Relaxed structures: Fm-3m BaS(100) on I-42d CuPN2(101)

2 cells of BaS(100) on 2 of CuPN2(101), with [011] along [010]; the film is strained by −1.5% and −1.9% in the plane and +0.8% along its normal. The learned potential PET-MAD placed the film on the substrate, for up to three pairs of terminations. DFT then relaxed up to 6 Å on each side of the interface, with the rest of the substrate held and the rest of the film rigid, and the same atoms of each slab alone.

The interface (12 Ba, 20 Cu, 40 N, 20 P and 12 S atoms), relaxed in r2SCAN+rVV10:
104
Lattice="4.45 0 0 0 8.8651 0 0 0 51.2" pbc="T T F"
Cu 0.013 6.995 6.816
N 1.547 8.017 6.929
Cu 0.218 0.445 7.633
N 1.122 2.101 8.238
P 4.418 3.327 8.241
N 3.306 6.464 8.265
P 2.208 7.699 8.336
N 3.008 0.247 8.874
N 0.755 4.657 8.926
P 2.24 1.656 9.315
P 0.005 6.029 9.34
N 3.362 2.832 9.581
N 1.129 7.242 9.583
Cu 2.23 4.378 10.218
Cu 0.007 8.808 10.271
N 1.469 1.325 10.788
N 3.678 5.767 10.808
Cu 4.431 2.68 11.254
Cu 2.224 7.136 11.269
N 1.111 4.273 12.063
N 3.335 8.707 12.068
P 2.218 1.048 12.207
P 4.445 5.477 12.213
N 2.961 2.434 12.708
N 0.736 6.867 12.708
P 2.225 3.821 13.189
P 0 8.254 13.189
N 1.113 0.587 13.344
N 3.337 5.02 13.344
Cu 0 2.164 14.151
Cu 2.225 6.596 14.151
N 1.489 3.551 14.632
N 3.714 7.983 14.632
Cu 2.225 0.506 15.114
Cu 0 4.938 15.114
N 3.337 2.082 15.92
N 1.113 6.515 15.92
P 2.225 3.28 16.076
P 0 7.713 16.076
N 0.736 0.235 16.557
N 2.961 4.668 16.557
P 0 1.623 17.038
P 2.225 6.055 17.038
N 1.113 2.821 17.193
N 3.337 7.253 17.193
Cu 0 4.397 18
Cu 2.225 8.83 18
N 3.714 1.352 18.481
N 1.489 5.785 18.481
Cu 2.225 2.74 18.962
Cu 0 7.172 18.962
N 3.337 4.316 19.769
N 1.113 8.749 19.769
P 0 1.082 19.924
P 2.225 5.514 19.924
N 0.736 2.469 20.406
N 2.961 6.902 20.406
P 4.441 3.854 20.908
P 2.221 8.29 20.898
N 3.341 0.627 21.055
N 1.115 5.053 21.051
Cu 0.019 6.621 21.842
Cu 2.222 2.2 21.883
N 3.69 3.575 22.341
N 1.466 8.025 22.317
Cu 4.44 0.586 22.893
Cu 2.226 4.976 22.899
N 3.383 6.569 23.502
N 1.141 2.121 23.567
P 0.01 3.308 23.818
P 2.244 7.757 23.77
N 2.982 0.264 24.239
N 0.75 4.696 24.243
P 4.441 6.088 24.73
P 2.192 1.626 24.855
N 3.386 2.809 24.948
N 1.145 7.262 24.861
N 3.638 5.875 26.08
Cu 2.758 4.155 26.314
Cu 2.271 7.191 26.506
Ba 0.01 1.361 27.64
S 2.189 3.509 28.374
S 2.219 8.086 28.477
Ba 0.023 5.767 28.599
S 4.437 1.34 31.592
Ba 2.213 3.493 31.603
Ba 2.213 8.043 31.647
S 4.428 5.769 31.687
Ba 4.434 1.337 34.836
S 2.209 3.553 34.836
Ba 4.434 5.769 34.836
S 2.209 7.986 34.836
S 4.434 1.337 38.057
Ba 2.209 3.553 38.057
S 4.434 5.769 38.057
Ba 2.209 7.986 38.057
Ba 4.438 1.341 41.282
S 2.211 3.559 41.291
Ba 4.438 5.774 41.282
S 2.211 7.992 41.291
S 4.437 1.339 44.434
S 4.437 5.771 44.434
Ba 2.213 3.554 44.45
Ba 2.213 7.986 44.45

The strained slab of Fm-3m BaS(100) alone (12 Ba and 12 S atoms), relaxed in r2SCAN+rVV10:
24
Lattice="4.45 0 0 0 8.8651 0 0 0 30.24" pbc="T T F"
Ba 4.423 1.341 7.117
S 2.196 3.561 7.131
Ba 4.421 5.773 7.118
S 2.197 7.991 7.132
S 4.421 1.349 10.276
Ba 2.195 3.563 10.282
S 4.419 5.781 10.277
Ba 2.196 7.995 10.283
Ba 4.417 1.343 13.509
S 2.192 3.559 13.509
Ba 4.417 5.776 13.509
S 2.192 7.992 13.509
S 4.417 1.343 16.73
Ba 2.192 3.559 16.73
S 4.417 5.776 16.73
Ba 2.192 7.992 16.73
Ba 4.421 1.348 19.955
S 2.195 3.566 19.964
Ba 4.421 5.78 19.955
S 2.195 7.998 19.964
S 4.421 1.345 23.107
Ba 2.196 3.56 23.123
S 4.421 5.778 23.107
Ba 2.196 7.992 23.123
